Relaxed point defects in Ba2La3Si3O12F (P63/m)

Each is one defect in a periodic cell, named by the atoms that it adds and removes. Nearby atoms may have rearranged, and its site needn't be the most stable one. Unless it was free, the lattice is the bulk crystal's, which may come from another functional.

O in place of one La atom (Ba8F4La11O49Si12, charge -1), loosely relaxed in r2SCAN:
84
Lattice="4.9683 -8.6054 0 -4.9683 -8.6054 0 0 0 -14.7902" pbc="T T T"
O -2.883 -10.949 -14.353
O 0.837 -14.322 -14.258
O 2.122 -9.369 -14.293
O -1.315 -8.025 -13.789
O -0.403 -9.115 -13.588
Si 1.25 -8.694 -13.111
O 1.342 -7.101 -13.029
O -1.733 -5.417 -12.966
La -1.193 -15.117 -12.921
Si 1.668 -13.765 -12.941
O -1.734 -12.837 -12.942
O 1.557 -12.116 -12.946
Si -2.987 -11.755 -12.933
O 0.56 -3.926 -12.888
La -1.324 -2.417 -12.919
F 4.384 -8.784 -12.494
O 0.807 -14.31 -11.657
O 1.551 -9.406 -11.701
O -2.846 -10.875 -11.572
Ba -0.204 -11.411 -11.108
Ba -0.059 -5.862 -11.07
O 2.9 -6.559 -10.527
O -0.875 -2.816 -10.525
O -2.056 -7.686 -10.338
La -3.687 -10.756 -9.365
La 1.206 -15.032 -9.301
La 2.434 -8.702 -9.295
O 1.651 -4.528 -9.25
O -0.63 -13.291 -9.241
O 1.803 -11.077 -9.234
O -1.347 -10.02 -9.161
Si 2.951 -5.521 -9.246
O -1.966 -4.889 -9.196
Si -1.757 -3.277 -9.219
F 4.955 -8.619 -9.119
Si -1.281 -8.403 -9.11
O 0.273 -7.879 -9.075
O 2.878 -6.528 -7.944
O -0.821 -2.836 -7.939
O -2.078 -7.852 -7.778
Ba -0.028 -11.495 -7.377
Ba -0.018 -5.715 -7.413
O 0.791 -14.395 -6.813
O -2.916 -10.705 -6.807
O 2.117 -9.359 -6.84
O 1.961 -12.34 -5.553
La 3.668 -6.483 -5.589
La -1.195 -2.204 -5.575
Si 1.71 -13.958 -5.524
O -1.712 -12.757 -5.546
Si -2.982 -11.724 -5.523
O -0.24 -9.38 -5.515
Si 1.283 -8.78 -5.547
La -2.468 -8.571 -5.539
O 1.278 -7.163 -5.538
O -1.861 -6.168 -5.47
O 0.581 -3.925 -5.507
F 0.002 -0.01 -5.457
O 2.117 -9.38 -4.259
O 0.786 -14.364 -4.223
O -2.855 -10.728 -4.217
Ba 0.034 -11.503 -3.766
Ba 0.024 -5.753 -3.66
O 2.925 -6.575 -3.192
O -0.798 -2.834 -3.134
O -2.108 -7.82 -2.917
O -0.58 -13.318 -1.936
O -1.216 -10.088 -1.878
La 2.573 -8.745 -1.864
O 0.369 -7.878 -1.86
Si 3.006 -5.561 -1.907
O -1.926 -4.933 -1.87
O 1.728 -4.547 -1.901
Si -1.718 -3.311 -1.857
La 1.172 -14.967 -1.806
O 1.838 -11.129 -1.845
La -3.644 -10.794 -1.776
F -4.866 -8.615 -1.792
Si -1.112 -8.501 -1.837
O 3.02 -6.568 -0.614
O -0.801 -2.889 -0.562
O -1.882 -7.922 -0.407
Ba -0.165 -11.585 -0.008
Ba 0.072 -5.642 -0.007

O in place of one La atom (Ba8F4La11O49Si12, charge -3), loosely relaxed in r2SCAN:
84
Lattice="4.9683 -8.6054 0 -4.9683 -8.6054 0 0 0 -14.7902" pbc="T T T"
Ba -0.178 -11.28 -14.771
Ba -0.112 -6.019 -14.718
O 0.869 -14.197 -14.252
O -2.89 -10.96 -14.323
O 2.105 -9.408 -14.279
La -1.065 -15.104 -12.944
Si 1.656 -13.595 -12.945
O -1.606 -12.791 -12.942
O 1.518 -11.957 -12.943
Si -2.947 -11.836 -12.942
O -0.15 -9.141 -12.921
F 4.616 -8.792 -12.944
Si 1.476 -8.737 -12.936
O -0.95 -7.872 -12.948
O 1.642 -7.138 -12.936
O -1.73 -5.148 -12.945
O 0.647 -4.077 -12.942
La -1.219 -2.467 -12.943
O 0.871 -14.195 -11.635
O -2.89 -10.96 -11.56
O 2.118 -9.412 -11.601
Ba -0.115 -6.02 -11.168
Ba -0.177 -11.29 -11.108
O 3.118 -6.627 -10.466
O -0.845 -2.852 -10.504
O -2.172 -7.72 -10.251
La 1.285 -2.237 -9.373
La 1.163 -15.005 -9.31
La 2.521 -8.73 -9.261
O 1.627 -4.632 -9.323
O -0.66 -13.218 -9.228
O 1.819 -11.112 -9.211
O 0.282 -7.965 -9.179
Si 2.98 -5.537 -9.245
O -1.96 -4.928 -9.205
Si -1.746 -3.319 -9.217
O -1.393 -10.033 -9.127
F -4.92 -8.666 -9.058
Si -1.296 -8.421 -9.092
O 2.894 -6.508 -7.914
O -0.82 -2.889 -7.925
O -1.955 -7.815 -7.722
Ba -0.034 -11.487 -7.363
Ba -0.004 -5.764 -7.444
O 0.762 -14.35 -6.838
O -2.919 -10.759 -6.847
O 2.145 -9.366 -6.832
Si 1.685 -13.91 -5.547
O -1.719 -12.769 -5.545
O 1.887 -12.282 -5.548
Si -3.002 -11.751 -5.547
O -0.215 -9.426 -5.546
Si 1.292 -8.8 -5.544
La -2.467 -8.559 -5.55
O 1.267 -7.182 -5.545
La 3.661 -6.49 -5.549
O -1.863 -6.055 -5.547
O 0.574 -3.974 -5.546
La -1.19 -2.232 -5.544
F -0.008 -0.017 -5.543
O 0.762 -14.345 -4.255
O 2.143 -9.366 -4.257
O -2.921 -10.757 -4.248
Ba -0.033 -11.488 -3.729
Ba -0.005 -5.765 -3.65
O -1.956 -7.816 -3.376
O 2.897 -6.509 -3.178
O -0.822 -2.89 -3.168
O -1.393 -10.032 -1.968
F -4.921 -8.666 -2.024
Si -1.297 -8.419 -2.006
O -0.662 -13.216 -1.862
O 1.817 -11.112 -1.879
O 0.282 -7.964 -1.918
O -1.959 -4.927 -1.886
Si -1.747 -3.318 -1.875
La 1.164 -15.004 -1.793
La 2.52 -8.732 -1.826
Si 2.979 -5.536 -1.847
O 1.625 -4.631 -1.774
La 1.287 -2.237 -1.721
O -2.172 -7.716 -0.847
O 3.109 -6.624 -0.623
O -0.845 -2.845 -0.591

O in place of one La atom (Ba8F4La11O49Si12, charge -2, atomic moments summing to 0.9 μB), loosely relaxed in r2SCAN:
84
Lattice="4.9683 -8.6054 0 -4.9683 -8.6054 0 0 0 -14.7902" pbc="T T T"
Ba -0.046 -5.87 -14.785
O -2.862 -10.935 -14.327
O 1.954 -9.439 -14.282
O 0.847 -14.26 -14.246
O -1.19 -8.183 -12.953
La -1.131 -15.089 -12.943
Si 1.66 -13.684 -12.942
O -1.647 -12.805 -12.941
O 1.525 -12.04 -12.942
Si -2.951 -11.793 -12.941
O -0.298 -9.208 -12.935
F 4.453 -8.798 -12.934
Si 1.404 -8.749 -12.939
O 1.454 -7.156 -12.938
O -1.726 -5.259 -12.941
O 0.628 -4.018 -12.941
La -1.269 -2.494 -12.939
O 0.848 -14.257 -11.636
O -2.863 -10.935 -11.556
O 1.955 -9.442 -11.598
Ba -0.164 -11.419 -11.076
Ba -0.046 -5.867 -11.096
O 3.018 -6.598 -10.5
O -0.828 -2.87 -10.521
O -2.054 -7.674 -10.347
La -3.657 -10.803 -9.352
La 1.225 -15.019 -9.287
O 1.67 -4.582 -9.277
O -0.616 -13.274 -9.22
O 1.836 -11.108 -9.214
O -1.342 -10.011 -9.175
La 2.507 -8.721 -9.239
Si 2.991 -5.544 -9.238
O -1.929 -4.911 -9.183
Si -1.723 -3.3 -9.213
F -4.913 -8.642 -9.135
Si -1.258 -8.396 -9.135
O 0.309 -7.907 -9.147
O 2.906 -6.531 -7.923
O -0.792 -2.839 -7.939
O -2.014 -7.817 -7.798
Ba -0.022 -11.482 -7.36
Ba 0.017 -5.748 -7.424
O 0.78 -14.357 -6.838
O -2.881 -10.738 -6.848
O 2.141 -9.365 -6.834
Si 1.701 -13.916 -5.547
O -1.707 -12.763 -5.546
O 1.913 -12.29 -5.549
Si -2.979 -11.73 -5.547
O -0.216 -9.403 -5.547
Si 1.296 -8.788 -5.546
La -2.452 -8.548 -5.548
O 1.287 -7.171 -5.546
La 3.683 -6.483 -5.549
O -1.85 -6.078 -5.548
O 0.587 -3.936 -5.547
La -1.187 -2.214 -5.545
F 0.009 -0.015 -5.541
O 0.781 -14.352 -4.255
O 2.139 -9.365 -4.258
O -2.883 -10.736 -4.246
Ba -0.021 -11.482 -3.732
Ba 0.015 -5.746 -3.67
O -2.014 -7.817 -3.299
O 2.908 -6.531 -3.17
O -0.794 -2.844 -3.155
F -4.914 -8.642 -1.956
Si -1.259 -8.396 -1.962
O -0.617 -13.273 -1.872
O 1.836 -11.108 -1.877
O -1.342 -10.011 -1.921
La 2.506 -8.72 -1.852
O 0.308 -7.906 -1.95
Si 2.99 -5.543 -1.856
O -1.929 -4.911 -1.903
Si -1.723 -3.3 -1.878
La 1.224 -15.019 -1.811
O 1.668 -4.582 -1.818
La -3.658 -10.802 -1.739
O -2.056 -7.675 -0.75
O 3.014 -6.594 -0.592
O -0.828 -2.865 -0.571
Ba -0.164 -11.417 -0.016

O in place of one Si atom (Ba8F4La12O49Si11, charge +2), loosely relaxed in r2SCAN:
84
Lattice="4.9683 -8.6054 0 -4.9683 -8.6054 0 0 0 -14.7902" pbc="T T T"
O 0.735 -14.354 -14.248
O 2.198 -9.298 -14.221
O -2.832 -10.837 -14.065
O -1.814 -12.704 -13.065
Si 1.697 -13.915 -12.991
O 1.974 -12.301 -13.015
O -2.922 -11.76 -12.96
O -0.199 -9.385 -12.971
La 3.665 -6.572 -12.973
O -1.854 -6.1 -12.994
O 0.825 -3.859 -13.011
La -1.211 -2.165 -12.982
Si 1.305 -8.753 -12.947
F -4.855 -8.652 -12.85
La -2.357 -8.47 -12.9
O 1.269 -7.133 -12.937
O 0.751 -14.294 -11.694
O 2.161 -9.324 -11.663
Ba 0.111 -11.551 -11.201
Ba 0.028 -5.677 -11.07
O -2.262 -10.32 -10.865
O -2.077 -7.591 -10.622
O 2.871 -6.444 -10.578
O -0.786 -2.875 -10.555
O -1.457 -9.988 -9.641
Si -1.364 -8.297 -9.364
La 1.104 -14.951 -9.252
O -0.638 -13.215 -9.269
O 1.829 -11.051 -9.29
F 4.951 -8.593 -9.306
Si 2.945 -5.454 -9.262
O -1.995 -4.894 -9.26
Si -1.753 -3.283 -9.274
La 2.466 -8.648 -9.24
O 0.194 -7.909 -9.247
O 1.642 -4.467 -9.213
La 1.164 -2.159 -9.005
O -2.219 -7.981 -8.033
O 2.902 -6.5 -7.992
O -0.873 -2.848 -7.946
Ba 0.001 -11.46 -7.378
Ba -0.027 -5.758 -7.421
O 0.753 -14.341 -6.879
O 2.074 -9.368 -6.863
O -2.824 -10.733 -6.833
Si 1.673 -13.953 -5.57
O -0.273 -9.363 -5.563
Si 1.253 -8.772 -5.566
O 1.268 -7.153 -5.569
La 3.649 -6.485 -5.558
O -1.891 -6.162 -5.589
O 0.573 -3.925 -5.584
F -0.013 -0.048 -5.647
O -1.695 -12.752 -5.526
O 1.892 -12.332 -5.548
Si -2.979 -11.751 -5.539
La -2.484 -8.548 -5.507
La -1.258 -2.226 -5.515
O 0.773 -14.433 -4.282
O -2.928 -10.722 -4.255
O 2.086 -9.36 -4.272
Ba -0.013 -11.468 -3.723
Ba -0.029 -5.777 -3.685
O -2.14 -7.901 -3.11
O 2.89 -6.535 -3.146
O -0.8 -2.893 -3.138
La 1.173 -15.03 -1.871
O -0.589 -13.299 -1.872
La 2.456 -8.669 -1.886
Si 2.981 -5.506 -1.864
O 1.688 -4.502 -1.88
La 1.262 -2.199 -1.942
F -0.01 -0.045 -1.858
O 1.869 -11.073 -1.838
O -1.364 -10.111 -1.792
Si -1.321 -8.488 -1.809
O 0.207 -7.906 -1.817
O -1.965 -4.925 -1.832
Si -1.718 -3.311 -1.832
O 2.892 -6.507 -0.556
O -2.144 -7.912 -0.502
O -0.774 -2.889 -0.542
Ba 0.033 -5.776 -0.082
Ba 0.018 -11.484 -0.015

O in place of one Si atom (Ba8F4La12O49Si11, charge -2), loosely relaxed in r2SCAN:
84
Lattice="4.9683 -8.6054 0 -4.9683 -8.6054 0 0 0 -14.7902" pbc="T T T"
Ba 0.047 -11.528 -14.66
O 0.971 -14.251 -14.307
O -3.468 -10.552 -14.201
O 2.056 -9.354 -14.229
O 1.648 -3.396 -13.965
F -0.037 -16.971 -13.625
Si 1.863 -13.919 -12.964
O -1.728 -6.176 -12.998
O 0.677 -3.858 -13.007
La -1.269 -14.897 -12.933
O 2.156 -12.322 -12.855
Si 1.278 -8.751 -12.912
O 1.269 -7.129 -12.926
O -1.141 -12.832 -12.79
O -0.247 -9.366 -12.849
La -2.585 -8.538 -12.797
La -0.893 -1.978 -12.842
O 0.998 -14.518 -11.682
O 2.163 -9.299 -11.622
O -3.949 -9.736 -11.414
Ba 0.179 -11.511 -11.139
Ba 0.02 -5.708 -11.087
O -1.955 -7.706 -10.51
O 2.961 -6.561 -10.467
O -0.821 -2.99 -10.49
La -3.744 -10.682 -9.355
O -1.301 -10.062 -9.39
La 1.214 -15.075 -9.292
O 1.753 -4.443 -9.309
O -0.529 -13.314 -9.239
La 2.495 -8.662 -9.224
Si -1.232 -8.447 -9.248
O 0.297 -7.875 -9.154
Si 3.012 -5.477 -9.236
Si -1.715 -3.331 -9.166
O 1.89 -11.069 -9.146
O -1.979 -4.939 -9.119
F 4.924 -8.571 -8.797
O -2.092 -7.939 -7.944
O 2.839 -6.425 -7.896
O -0.765 -2.893 -7.9
Ba -0.068 -11.461 -7.389
Ba 0.049 -5.723 -7.427
O 0.763 -14.422 -6.839
O -2.852 -10.716 -6.827
O 2.127 -9.348 -6.809
Si 1.684 -13.952 -5.562
O 1.888 -12.328 -5.578
La -2.485 -8.558 -5.562
O -1.864 -6.13 -5.572
O -1.692 -12.746 -5.523
Si -2.974 -11.727 -5.541
O -0.252 -9.383 -5.547
Si 1.271 -8.787 -5.524
O 1.266 -7.169 -5.531
La 3.668 -6.488 -5.545
O 0.597 -3.939 -5.532
La -1.23 -2.231 -5.546
F -0.017 -0.038 -5.518
O 0.789 -14.389 -4.255
O -2.893 -10.707 -4.254
O 2.08 -9.381 -4.226
Ba -0.027 -11.478 -3.694
Ba -0.03 -5.805 -3.671
O -2.097 -7.933 -3.154
O 2.918 -6.558 -3.177
O -0.83 -2.917 -3.202
F 4.931 -8.646 -2.017
O 1.697 -4.501 -2.013
O -0.591 -13.312 -1.857
O 1.842 -11.11 -1.871
Si 2.975 -5.512 -1.91
O -1.956 -4.947 -1.901
Si -1.735 -3.328 -1.884
La 1.228 -2.191 -1.884
La 1.188 -15.056 -1.781
O -1.34 -10.132 -1.768
La 2.452 -8.697 -1.765
Si -1.32 -8.508 -1.817
O 0.21 -7.917 -1.82
O -2.184 -7.913 -0.563
O 2.828 -6.49 -0.602
O -0.801 -2.887 -0.623
Ba 0.038 -5.721 -0.053

O in place of one Si atom (Ba8F4La12O49Si11, charge -4), loosely relaxed in r2SCAN:
84
Lattice="4.9683 -8.6054 0 -4.9683 -8.6054 0 0 0 -14.7902" pbc="T T T"
Ba -0.18 -11.48 -14.702
O -2.774 -10.315 -14.568
O 0.854 -14.477 -14.27
O 2.065 -9.342 -14.254
O 0.732 -3.648 -13.221
F 4.919 -8.606 -13.009
O -0.545 -4.349 -12.965
La -1.159 -2.229 -12.962
Si 1.715 -14.02 -12.927
O -1.314 -12.92 -12.937
O 1.835 -12.387 -12.913
O -0.222 -9.406 -12.903
La -2.544 -8.761 -12.924
Si 1.275 -8.782 -12.927
O 1.254 -7.163 -12.935
La 3.656 -6.382 -12.946
O -1.926 -6.335 -12.919
O 0.837 -14.497 -11.6
O 2.109 -9.32 -11.618
O -2.88 -10.317 -11.293
Ba -0.194 -11.504 -11.167
Ba 0.036 -5.786 -11.065
O -1.961 -7.72 -10.378
O 2.908 -6.566 -10.448
O -0.8 -2.708 -10.444
La 1.275 -14.999 -9.302
La -3.607 -10.694 -9.339
La 2.502 -8.711 -9.276
O -0.567 -13.321 -9.207
O 1.826 -11.099 -9.222
Si 2.997 -5.52 -9.191
O -1.895 -4.876 -9.245
O 1.731 -4.493 -9.21
Si -1.713 -3.254 -9.208
F 0.028 -17.145 -9.06
O -1.152 -9.996 -9.105
Si -1.173 -8.391 -9.123
O 0.356 -7.806 -9.1
O 2.908 -6.491 -7.867
O -0.856 -2.874 -7.86
O -1.999 -7.8 -7.824
Ba 0.011 -11.496 -7.373
Ba 0.038 -5.678 -7.423
O 0.808 -14.356 -6.831
O -2.813 -10.683 -6.823
O 2.15 -9.332 -6.831
F -4.917 -8.605 -5.556
Si 1.721 -13.907 -5.544
O -1.686 -12.757 -5.546
O 1.922 -12.284 -5.549
Si -2.931 -11.691 -5.541
O -0.194 -9.399 -5.535
Si 1.307 -8.762 -5.54
La -2.402 -8.533 -5.535
O 1.265 -7.145 -5.543
La 3.691 -6.485 -5.542
O -1.824 -6.06 -5.546
O 0.633 -3.889 -5.549
La -1.185 -2.197 -5.548
O 0.813 -14.354 -4.252
O -2.824 -10.688 -4.254
O 2.173 -9.32 -4.263
Ba -0.013 -11.505 -3.72
Ba 0.037 -5.678 -3.665
O -1.982 -7.78 -3.265
O -0.874 -2.9 -3.264
O 2.923 -6.497 -3.219
O -1.16 -9.996 -1.996
F -4.914 -8.539 -2.023
Si -1.167 -8.391 -1.968
O 0.368 -7.822 -1.988
O -0.565 -13.322 -1.865
O 1.79 -11.1 -1.908
Si 3.004 -5.528 -1.894
O 1.735 -4.505 -1.885
Si -1.738 -3.234 -1.912
La 2.519 -8.726 -1.805
La -3.685 -6.388 -1.774
O -1.889 -4.855 -1.813
La -3.595 -10.713 -1.689
O -1.958 -7.718 -0.714
O -0.863 -2.584 -0.7
O 2.92 -6.58 -0.641
Ba 0.047 -5.805 -0.034

O in place of one Si atom (Ba8F4La12O49Si11, charge +1, atomic moments summing to 0.9 μB), loosely relaxed in r2SCAN:
84
Lattice="4.9683 -8.6054 0 -4.9683 -8.6054 0 0 0 -14.7902" pbc="T T T"
Ba -0.118 -11.543 -14.754
O 0.887 -14.488 -14.255
O -3.006 -10.679 -14.154
O 2.142 -9.299 -14.232
O 0.733 -3.721 -13.109
Si 1.771 -13.929 -12.993
O -1.431 -12.962 -12.969
O 1.952 -12.306 -13.043
O -3.2 -11.453 -13.001
La 3.696 -10.729 -12.994
O -0.246 -9.369 -12.985
Si 1.262 -8.741 -12.952
La 3.687 -6.467 -12.962
O -1.739 -6.046 -12.992
La -2.384 -8.402 -12.91
O 1.239 -7.125 -12.937
F -4.828 -8.709 -12.761
O 0.912 -14.373 -11.663
O 2.099 -9.334 -11.662
Ba 0.039 -11.612 -11.236
Ba 0.095 -5.633 -11.089
O -2.278 -10.284 -10.847
O -2.007 -7.578 -10.613
O 2.851 -6.498 -10.502
O -0.777 -2.861 -10.542
O -1.439 -9.989 -9.632
Si -1.327 -8.302 -9.352
F -0.009 -17.187 -9.263
La 1.152 -14.957 -9.283
O 1.826 -11.083 -9.291
La 2.469 -8.669 -9.254
Si -1.745 -3.289 -9.27
O -0.618 -13.265 -9.244
O 0.225 -7.92 -9.195
Si 2.952 -5.481 -9.216
O -1.943 -4.905 -9.239
O 1.674 -4.457 -9.178
La 1.169 -2.148 -9.01
O -2.203 -7.988 -8.03
O 2.875 -6.499 -7.927
O -0.875 -2.832 -7.939
Ba 0.006 -11.475 -7.381
Ba -0.011 -5.761 -7.416
O 0.756 -14.354 -6.876
O 2.064 -9.386 -6.853
O -2.822 -10.733 -6.832
Si 1.67 -13.957 -5.57
O -0.285 -9.389 -5.557
Si 1.239 -8.79 -5.56
O 1.247 -7.174 -5.559
La 3.644 -6.492 -5.553
O -1.888 -6.158 -5.585
O 0.575 -3.927 -5.581
F -0.017 -0.053 -5.629
O -1.696 -12.752 -5.521
O 1.885 -12.335 -5.549
Si -2.98 -11.75 -5.54
La -2.486 -8.546 -5.51
La -1.267 -2.228 -5.518
O 0.772 -14.435 -4.282
O -2.939 -10.715 -4.263
O 2.07 -9.381 -4.266
Ba -0.021 -11.486 -3.708
Ba -0.023 -5.774 -3.685
O 2.851 -6.528 -3.191
O -0.839 -2.877 -3.157
O -2.138 -7.909 -3.129
La 1.228 -2.174 -1.952
O -0.579 -13.345 -1.88
La 2.439 -8.693 -1.868
F 4.947 -8.627 -1.909
O 0.211 -7.91 -1.859
Si 2.974 -5.524 -1.895
O 1.714 -4.473 -1.904
La 1.2 -15.035 -1.842
O 1.821 -11.109 -1.826
O -1.38 -10.115 -1.813
Si -1.314 -8.494 -1.83
O -1.935 -4.927 -1.843
Si -1.745 -3.306 -1.84
O 2.853 -6.542 -0.612
O -0.801 -2.834 -0.576
O -2.112 -7.896 -0.525
Ba 0.081 -5.76 -0.09

O in place of one Si atom (Ba8F4La12O49Si11, charge -1, atomic moments summing to 0.9 μB), loosely relaxed in r2SCAN:
84
Lattice="4.9683 -8.6054 0 -4.9683 -8.6054 0 0 0 -14.7902" pbc="T T T"
Ba 0.076 -11.494 -14.686
O 0.947 -14.245 -14.287
O -3.312 -10.743 -14.179
O 2.065 -9.345 -14.221
O 1.715 -3.485 -13.873
F -0.021 -17.007 -13.619
Si 1.844 -13.901 -12.951
O -1.741 -6.149 -12.963
O 0.741 -3.876 -12.993
La -1.274 -14.921 -12.943
O 2.128 -12.3 -12.864
Si 1.284 -8.746 -12.905
O 1.284 -7.123 -12.917
O -1.26 -12.78 -12.826
O -0.244 -9.349 -12.842
La -2.57 -8.526 -12.784
La -0.958 -1.978 -12.819
O 0.944 -14.47 -11.68
O 2.179 -9.302 -11.625
O -3.905 -9.85 -11.51
Ba 0.149 -11.502 -11.129
Ba 0.01 -5.762 -11.048
O -2.001 -7.72 -10.509
O 2.951 -6.55 -10.484
O -0.832 -3.009 -10.523
La -3.745 -10.703 -9.375
O -1.318 -10.061 -9.389
O 1.734 -4.454 -9.315
La 1.2 -15.047 -9.249
O -0.547 -13.303 -9.241
O 1.883 -11.069 -9.172
La 2.482 -8.656 -9.21
Si -1.254 -8.447 -9.248
O 0.276 -7.874 -9.176
Si 3.001 -5.479 -9.24
Si -1.72 -3.329 -9.187
O -1.979 -4.938 -9.122
F 4.93 -8.578 -8.906
O -2.097 -7.927 -7.94
O 2.848 -6.441 -7.908
O -0.77 -2.869 -7.929
Ba -0.066 -11.454 -7.393
Ba 0.041 -5.731 -7.423
O 0.768 -14.425 -6.825
O -2.855 -10.711 -6.85
O 2.113 -9.354 -6.815
O 1.899 -12.324 -5.584
Si -2.973 -11.728 -5.57
La -2.476 -8.553 -5.57
O -1.862 -6.134 -5.552
O 0.596 -3.935 -5.552
La -1.229 -2.228 -5.564
Si 1.689 -13.947 -5.55
O -1.688 -12.741 -5.537
O -0.251 -9.384 -5.536
Si 1.271 -8.785 -5.521
O 1.269 -7.167 -5.531
La 3.66 -6.48 -5.538
F -0.015 -0.033 -5.52
O -2.9 -10.713 -4.274
O 0.786 -14.364 -4.24
O 2.091 -9.376 -4.227
Ba -0.003 -11.486 -3.697
Ba -0.013 -5.781 -3.674
O 2.883 -6.518 -3.159
O -0.809 -2.91 -3.192
O -2.136 -7.943 -3.134
F 4.933 -8.618 -1.998
La 1.24 -2.152 -1.986
O 1.878 -11.097 -1.852
Si 2.968 -5.49 -1.876
O -1.934 -4.933 -1.87
O 1.693 -4.466 -1.933
Si -1.698 -3.315 -1.856
La 1.192 -15.03 -1.792
O -0.591 -13.302 -1.838
O -1.346 -10.135 -1.776
La 2.454 -8.68 -1.783
Si -1.325 -8.511 -1.817
O 0.204 -7.918 -1.838
O 2.831 -6.482 -0.575
O -0.739 -2.87 -0.606
O -2.163 -7.913 -0.542
Ba -0.001 -5.818 -0.065

O in place of one Si atom (Ba8F4La12O49Si11, charge -3, atomic moments summing to 0.9 μB), loosely relaxed in r2SCAN:
84
Lattice="4.9683 -8.6054 0 -4.9683 -8.6054 0 0 0 -14.7902" pbc="T T T"
Ba -0.214 -11.472 -14.703
O -2.8 -10.29 -14.595
O 0.899 -14.532 -14.258
O 2.053 -9.341 -14.248
La -2.586 -8.725 -12.953
F 4.871 -8.653 -12.973
O 0.996 -3.112 -12.985
Si 1.755 -14.022 -12.942
O -1.328 -12.956 -12.944
O 1.882 -12.391 -12.943
La 3.682 -10.802 -12.94
O -0.261 -9.361 -12.93
Si 1.244 -8.76 -12.939
O 1.253 -7.146 -12.945
La 3.667 -6.41 -12.945
O -1.788 -6.182 -12.939
O 0.113 -4.151 -12.918
O 0.896 -14.523 -11.625
O 2.063 -9.332 -11.632
O -2.848 -10.301 -11.315
Ba -0.222 -11.48 -11.183
Ba -0.001 -5.877 -11.023
O 2.892 -6.588 -10.465
O -0.819 -2.767 -10.499
O -1.968 -7.735 -10.404
La 1.252 -15.015 -9.302
O 1.818 -11.101 -9.254
La -3.628 -10.711 -9.342
La 2.492 -8.716 -9.257
O -0.581 -13.326 -9.246
Si 2.984 -5.529 -9.218
O -1.913 -4.887 -9.238
O 1.71 -4.509 -9.244
Si -1.725 -3.266 -9.233
F 0.014 -17.17 -9.111
O -1.189 -10.017 -9.117
Si -1.203 -8.412 -9.132
O 0.33 -7.831 -9.095
O 2.894 -6.491 -7.887
O -0.852 -2.853 -7.903
O -2.042 -7.817 -7.848
Ba 0.01 -11.515 -7.38
Ba 0.025 -5.686 -7.419
O 0.795 -14.356 -6.839
O -2.836 -10.698 -6.835
O 2.148 -9.34 -6.83
O 1.94 -12.3 -5.551
Si 1.716 -13.922 -5.549
O -1.691 -12.753 -5.543
Si -2.945 -11.699 -5.546
O -0.206 -9.412 -5.548
Si 1.295 -8.773 -5.544
F -4.936 -8.604 -5.542
La -2.417 -8.549 -5.546
O 1.262 -7.155 -5.544
La 3.679 -6.477 -5.549
O -1.836 -6.089 -5.55
O 0.615 -3.895 -5.549
La -1.187 -2.194 -5.548
O 0.798 -14.354 -4.258
O -2.841 -10.696 -4.258
O 2.143 -9.343 -4.258
Ba 0.021 -11.516 -3.713
Ba 0.025 -5.679 -3.675
O -2.035 -7.808 -3.247
O 2.906 -6.493 -3.206
O -0.849 -2.855 -3.192
F 0.015 -17.175 -1.977
O -1.169 -10.004 -1.99
Si -1.194 -8.399 -1.962
O 0.336 -7.809 -1.992
Si 2.99 -5.527 -1.876
O -1.916 -4.886 -1.859
O 1.717 -4.507 -1.857
Si -1.719 -3.266 -1.86
La 1.254 -15.017 -1.798
O -0.575 -13.324 -1.847
O 1.828 -11.096 -1.835
La -3.616 -10.711 -1.756
La 2.488 -8.712 -1.829
O -1.96 -7.724 -0.69
O 2.895 -6.583 -0.626
O -0.807 -2.782 -0.591
Ba 0 -5.849 -0.062

Ba in place of one F atom (Ba9F3La12O48Si12, charge +1, atomic moments summing to 1 μB), loosely relaxed in r2SCAN:
84
Lattice="4.9683 -8.6054 0 -4.9683 -8.6054 0 0 0 -14.7902" pbc="T T T"
Ba 0.008 -5.726 -14.764
Ba 4.918 -8.68 -14.659
O 0.726 -14.562 -14.168
O -3.027 -10.579 -14.2
O 2.238 -9.381 -14.196
O -1.686 -12.596 -13.033
O 1.818 -12.371 -13.012
O -0.16 -9.464 -13.025
Si 1.638 -14.001 -12.923
Si -3.005 -11.627 -12.937
Si 1.345 -8.819 -12.939
O 1.263 -7.201 -12.901
O -1.868 -6.09 -12.884
O 0.613 -3.919 -12.879
La -2.232 -8.52 -12.767
La 3.535 -6.264 -12.759
La -1.336 -2.412 -12.743
O 0.747 -14.323 -11.584
O -2.834 -10.692 -11.598
O 2.055 -9.438 -11.59
Ba -0.019 -11.473 -11.096
Ba 0.003 -5.751 -10.978
O -2.044 -7.807 -10.474
O 2.805 -6.47 -10.48
O -0.789 -2.945 -10.49
La 1.186 -15.018 -9.2
O -0.601 -13.294 -9.23
O 1.867 -11.093 -9.23
La -3.661 -10.732 -9.21
O -1.28 -10.048 -9.226
La 2.468 -8.681 -9.209
Si -1.254 -8.435 -9.173
O 0.266 -7.844 -9.159
Si 2.959 -5.474 -9.175
O -1.952 -4.926 -9.16
O 1.686 -4.455 -9.166
Si -1.716 -3.314 -9.176
F 4.964 -8.61 -9.148
O -2.118 -7.864 -7.903
O 2.901 -6.508 -7.906
O -0.783 -2.843 -7.915
Ba 0 -11.475 -7.378
Ba 0.005 -5.736 -7.378
O -2.905 -10.704 -6.858
O 2.117 -9.345 -6.865
O 0.79 -14.371 -6.847
Si 1.721 -13.906 -5.58
O -1.685 -12.749 -5.6
O 1.956 -12.293 -5.596
Si -2.961 -11.735 -5.585
O -0.259 -9.369 -5.601
Si 1.259 -8.772 -5.591
F -4.965 -8.602 -5.607
La -2.468 -8.532 -5.558
La 3.663 -6.475 -5.556
La -1.184 -2.193 -5.564
O 1.279 -7.158 -5.537
O -1.858 -6.123 -5.529
O 0.6 -3.92 -5.531
O 0.792 -14.291 -4.273
O -2.823 -10.732 -4.285
O 2.067 -9.387 -4.295
Ba 0.003 -11.467 -3.78
Ba 0.019 -5.73 -3.66
O -2.058 -7.804 -3.17
O 2.818 -6.464 -3.177
O -0.754 -2.898 -3.17
F 0.01 -17.138 -2.476
La 1.282 -14.903 -2.016
La -3.597 -10.838 -2.009
La 2.348 -8.655 -2.02
O -0.572 -13.305 -1.881
O 1.881 -11.072 -1.895
O -1.279 -10.037 -1.879
Si -1.32 -8.418 -1.835
O 0.192 -7.798 -1.753
Si 3.008 -5.535 -1.834
O -1.884 -4.858 -1.763
Si -1.665 -3.235 -1.844
O 1.722 -4.524 -1.733
O -2.242 -7.875 -0.583
O 3.014 -6.609 -0.586
O -0.745 -2.716 -0.581
Ba 0.006 -11.463 -0.035
